Relaxed surfaces of HfTaNi6 (P-6m2)

Miller indices refer to the conventional cell with roughly a = 5.2 Å, c = 4.3 Å. A slab's termination, or an adsorbate's site, needn't be the most stable one. Unless it was free, the lattice is the bulk crystal's, which may come from another functional.

A (0001) slab (3 Hf, 18 Ni and 3 Ta atoms), relaxed in r2SCAN with the first 8 atoms held:
24
Lattice="5.1561 0 0 -2.578 4.4653 0 0 0 25.6501" pbc="T T F"
Hf 0 0 11.76
Ni 2.578 0.042 11.76
Ni 1.325 2.212 11.76
Ni 3.831 2.212 11.76
Ni 1.356 0.783 13.89
Ni 3.8 0.783 13.89
Ni 2.578 2.899 13.89
Ta 0 2.977 13.89
Hf 0 0 7.515
Ni -1.265 2.246 7.595
Ni 1.265 2.246 7.595
Ni 0 4.438 7.595
Ni 1.349 0.779 9.63
Ni 3.807 0.779 9.63
Ni 2.578 2.907 9.63
Ta 0 2.977 9.631
Hf 0 0 16.044
Ni 2.578 0.05 16.013
Ni 1.332 2.208 16.013
Ni 3.824 2.208 16.013
Ta 0 2.977 18.001
Ni 1.294 0.747 18.121
Ni 3.862 0.747 18.121
Ni 2.578 2.971 18.121

A (10-10) slab (3 Hf, 18 Ni and 3 Ta atoms), relaxed in r2SCAN with the first 8 atoms held:
24
Lattice="4.26 0 0 0 5.1561 0 0 0 26.9673" pbc="T T F"
Ni 2.13 1.356 11.965
Ni 2.13 3.8 11.965
Hf 0 0 12.748
Ni 0 2.578 12.706
Ta 2.13 2.578 14.237
Ni 2.13 0 14.314
Ni 0 1.253 15.002
Ni 0 3.903 15.002
Ni 2.13 1.216 7.579
Ni 2.13 3.94 7.579
Ni 0 0 8.22
Hf 0 2.578 8.272
Ta 2.13 0 9.71
Ni 2.13 2.578 9.873
Ni 0 1.336 10.537
Ni 0 3.82 10.537
Ni 2.13 1.223 16.423
Ni 2.13 3.933 16.423
Ni 0 0 17.128
Hf 0 2.578 17.305
Ta 2.13 0 18.633
Ni 2.13 2.578 18.884
Ni 0 1.279 19.45
Ni 0 3.877 19.45

A (20-21) slab (6 Hf, 36 Ni and 6 Ta atoms), relaxed in r2SCAN with the first 16 atoms held:
48
Lattice="5.1561 0 0 2.578 9.6193 0 0 0 25.3231" pbc="T T F"
Ni 1.325 0.654 11.511
Ni 3.831 0.654 11.511
Hf 2.578 5.474 11.492
Ni 5.156 5.493 11.455
Ta 5.156 2.896 11.822
Ni 3.934 7.724 11.787
Ni 6.378 7.724 11.787
Ni 2.578 2.86 11.891
Ni 5.156 9.266 13.433
Ni 1.325 4.427 13.488
Ni 3.831 4.427 13.488
Hf 2.578 9.247 13.47
Ni 1.356 1.878 13.765
Ni 3.8 1.878 13.765
Ta 5.156 6.669 13.799
Ni 2.578 6.633 13.868
Hf 5.156 7.556 7.539
Ni 1.23 2.845 7.606
Ni 3.926 2.845 7.606
Ni 2.578 7.611 7.619
Ni 1.218 0.199 7.824
Ni 3.938 0.199 7.824
Ta 2.578 4.972 7.956
Ni 5.156 4.966 8.011
Hf 2.578 1.706 9.457
Ni 5.156 1.762 9.475
Ni 3.918 6.511 9.531
Ni 6.394 6.511 9.531
Ni 1.232 3.967 9.848
Ni 3.924 3.967 9.848
Ta 2.578 8.81 9.779
Ni 5.156 8.667 9.903
Ni 2.578 3.449 15.374
Hf 5.156 3.327 15.495
Ni 3.86 8.162 15.464
Ni 6.452 8.162 15.464
Ni 3.821 5.65 15.745
Ni 6.491 5.65 15.745
Ta 2.578 0.801 15.839
Ni 5.156 0.75 15.842
Ni 2.578 7.155 17.29
Ni 1.276 2.303 17.495
Ni 3.88 2.303 17.495
Hf 5.156 7.102 17.529
Ta 2.578 4.542 17.583
Ni 5.156 4.449 17.718
Ni 3.818 9.369 17.651
Ni 6.494 9.369 17.651

A (30-31) slab (8 Hf, 48 Ni and 8 Ta atoms), relaxed in r2SCAN with the first 24 atoms held:
64
Lattice="5.1561 0 0 2.578 13.5377 0 0 0 25.6514" pbc="T T F"
Ni 1.325 1.805 11.072
Ni 3.831 1.805 11.072
Ni 2.578 4.043 11.126
Ta 5.156 4.069 11.052
Ni 5.156 10.606 11.715
Ni 3.934 12.861 11.718
Ni 6.378 12.861 11.718
Hf 2.578 10.592 11.755
Ni 1.325 5.827 12.477
Ni 3.831 5.827 12.477
Ni 2.578 8.065 12.531
Ta 5.156 8.09 12.458
Ni 2.578 1.09 13.121
Ni 1.356 3.345 13.123
Ni 3.8 3.345 13.123
Hf 5.156 1.076 13.16
Ni 3.831 9.849 13.882
Ni 6.481 9.849 13.882
Ni 2.578 12.086 13.936
Ta 5.156 12.112 13.863
Ni 2.578 5.111 14.526
Ni 3.8 7.367 14.529
Ni 6.512 7.367 14.529
Hf 5.156 5.098 14.565
Hf 5.156 11.994 7.549
Ni 1.216 0.714 7.605
Ni 3.94 0.714 7.605
Ni 2.578 12.09 7.621
Ni 3.93 7.408 8.312
Ni 6.383 7.408 8.312
Ta 2.578 9.563 8.335
Ni 5.156 9.554 8.397
Hf 2.578 2.595 8.916
Ni 5.156 2.604 8.874
Ni 1.202 4.86 8.946
Ni 3.954 4.86 8.946
Ta 5.156 0.087 9.631
Ni 3.919 11.319 9.676
Ni 6.393 11.319 9.676
Ni 5.156 13.536 9.716
Hf 2.578 6.571 10.303
Ni 5.156 6.618 10.336
Ni 3.924 8.857 10.36
Ni 6.388 8.857 10.36
Ni 1.281 0.301 15.284
Ni 3.875 0.301 15.284
Ta 2.578 2.598 15.326
Ni 5.156 2.559 15.317
Ni 2.578 9.139 15.885
Ni 3.824 11.394 15.929
Ni 6.488 11.394 15.929
Hf 5.156 9.047 16.008
Ta 2.578 6.579 16.626
Ni 1.264 4.327 16.716
Ni 3.892 4.327 16.716
Ni 5.156 6.513 16.844
Ni 2.578 13.113 17.235
Ni 1.232 1.822 17.261
Ni 3.924 1.822 17.261
Hf 5.156 13.106 17.477
Ta 2.578 10.592 17.893
Ni 3.875 8.36 18.058
Ni 6.437 8.36 18.058
Ni 5.156 10.512 18.057
